Relaxed point defects in NbTeSI2 (P-1)

Each is one defect in a periodic cell, named by the atoms that it adds and removes. Nearby atoms may have rearranged, and its site needn't be the most stable one. Unless it was free, the lattice is the bulk crystal's, which may come from another functional.

One interstitial H atom (HI20Nb10S10Te10, charge +1), loosely relaxed in r2SCAN+rVV10:
51
Lattice="7.4804 -4.4168 7.193 -0.0458 -12.1497 -0.0356 10.4161 -1.6642 -7.1488" pbc="T T T"
I 9.127 -10.198 -5.532
I 9.101 -5.284 -5.516
Te 10.136 -13.812 -4.758
Te 7.388 -12.156 -2.46
Te 14.571 -12.151 -2.403
Te 3.826 -6.06 -2.444
Te 10.992 -6.078 -2.415
I 15.584 -15.769 -1.65
I 12.019 -14.604 -1.633
I 4.834 -9.726 -1.646
I 12.011 -9.713 -1.62
I 8.476 -8.573 -1.628
I 15.631 -8.524 -1.609
I 8.443 -3.613 -1.619
I 4.895 -2.45 -1.637
S 1.867 -12.159 -0.761
S 9.017 -12.15 -0.764
S 5.47 -6.076 -0.758
S 16.209 -12.16 -0.71
S 12.638 -6.088 -0.728
Nb 7.138 -10.669 -0.05
Nb 7.148 -13.625 -0.03
Nb 14.317 -13.621 0.019
Nb -0.031 -10.687 -0.039
Nb 14.31 -10.691 0.017
Nb 3.567 -7.524 -0.017
Nb 10.76 -7.544 0.022
Nb 3.567 -4.617 -0.011
Nb 10.747 -4.623 0.016
Nb 0.015 -1.465 0.007
H 5.041 -11.099 0.363
S 1.68 -6.067 0.743
S 8.844 -6.084 0.733
S 12.42 -12.155 0.754
S 16.02 -6.073 0.78
S 5.134 -12.422 0.879
I 12.99 -15.798 1.64
I 9.433 -14.59 1.612
I 9.424 -9.752 1.648
I 2.282 -9.705 1.605
I 5.881 -8.537 1.594
I 5.892 -3.628 1.62
I 13.028 -8.533 1.667
I 2.293 -2.488 1.658
Te 14.063 -12.16 2.442
Te 6.931 -12.077 2.407
Te 3.331 -6.085 2.423
Te 10.465 -6.091 2.44
Te 7.759 -4.418 4.771
I 8.772 -12.932 5.531
I 8.756 -8.048 5.554

One interstitial H atom (HI20Nb10S10Te10, charge -1), loosely relaxed in r2SCAN+rVV10:
51
Lattice="7.4804 -4.4168 7.193 -0.0458 -12.1497 -0.0356 10.4161 -1.6642 -7.1488" pbc="T T T"
Nb 10.383 -12.346 -7.141
Nb 10.418 -3.11 -7.127
I 9.136 -10.179 -5.502
I 9.131 -5.287 -5.503
Te 10.117 -13.821 -4.722
Te 14.628 -12.166 -2.411
Te 7.37 -12.127 -2.421
Te 3.798 -6.063 -2.392
Te 11.035 -6.044 -2.386
I 4.891 -9.553 -1.686
I 4.954 -2.596 -1.667
I 15.594 -15.75 -1.594
I 12.043 -14.574 -1.62
I 12.028 -9.707 -1.615
I 8.47 -8.497 -1.606
I 15.622 -8.516 -1.585
I 8.484 -3.615 -1.57
S 1.839 -12.147 -0.775
H 4.4 -12.155 -0.662
S 16.239 -12.151 -0.695
S 9.016 -12.127 -0.726
S 5.456 -6.071 -0.71
S 12.681 -6.059 -0.698
Nb 7.12 -13.555 0.046
Nb 14.335 -13.599 0.034
Nb 7.101 -10.702 0.035
Nb 14.325 -10.695 0.018
Nb 3.574 -7.523 0.047
Nb 10.773 -7.515 0.031
Nb 3.568 -4.611 0.033
Nb 10.774 -4.6 0.049
S 5.07 -12.142 0.511
S 12.43 -12.143 0.764
S 1.662 -6.062 0.775
S 8.881 -6.056 0.787
S 16.003 -6.063 0.817
I 9.48 -14.642 1.644
I 9.483 -9.615 1.611
I 2.302 -2.423 1.641
I 13.032 -15.759 1.654
I 2.267 -9.72 1.664
I 5.856 -8.522 1.674
I 13.072 -8.536 1.662
I 5.847 -3.591 1.688
Te 7.21 -12.109 2.449
Te 14.067 -12.14 2.459
Te 3.301 -6.061 2.464
Te 10.524 -6.074 2.473
Te 7.711 -4.382 4.78
I 8.781 -12.962 5.64
I 8.759 -8.019 5.574

One interstitial H atom (HI20Nb10S10Te10, atomic moments summing to 0.8 μB), loosely relaxed in r2SCAN+rVV10:
51
Lattice="7.4804 -4.4168 7.193 -0.0458 -12.1497 -0.0356 10.4161 -1.6642 -7.1488" pbc="T T T"
Nb 10.396 -12.373 -7.13
Nb 10.442 -3.133 -7.121
I 9.129 -10.195 -5.502
I 9.111 -5.3 -5.509
Te 10.13 -13.846 -4.717
Te 14.61 -12.168 -2.414
Te 7.422 -12.142 -2.431
Te 3.77 -6.088 -2.418
Te 11.024 -6.056 -2.441
I 12.005 -9.716 -1.652
I 4.832 -9.62 -1.7
I 8.44 -8.5 -1.663
I 4.896 -2.548 -1.687
I 15.589 -15.788 -1.603
I 12.026 -14.595 -1.644
I 15.628 -8.527 -1.593
I 8.433 -3.641 -1.621
S 5.443 -6.089 -0.759
S 1.879 -12.165 -0.747
S 16.22 -12.164 -0.696
S 12.664 -6.074 -0.748
S 8.971 -12.149 -0.639
Nb 7.097 -13.66 0.007
Nb 14.321 -13.619 0.022
Nb 14.307 -10.702 0.005
Nb 7.084 -10.625 -0.004
Nb 3.566 -7.54 0.026
Nb 10.761 -7.525 -0.019
Nb 3.559 -4.625 0.003
Nb 10.759 -4.621 0
S 5.228 -12.151 0.389
S 12.408 -12.158 0.734
S 8.861 -6.071 0.728
S 1.671 -6.073 0.776
S 16.019 -6.093 0.817
I 13.012 -15.793 1.638
I 9.457 -14.671 1.612
I 9.452 -9.605 1.579
I 5.891 -8.495 1.635
I 13.049 -8.531 1.634
I 5.873 -3.642 1.643
I 2.347 -2.441 1.646
I 2.292 -9.74 1.667
Te 14.031 -12.152 2.441
Te 7.131 -12.126 2.427
Te 3.327 -6.075 2.448
Te 10.495 -6.091 2.424
H 8.802 -12.079 2.853
Te 7.758 -4.405 4.801
I 8.742 -8.049 5.567
I 8.754 -12.978 5.661
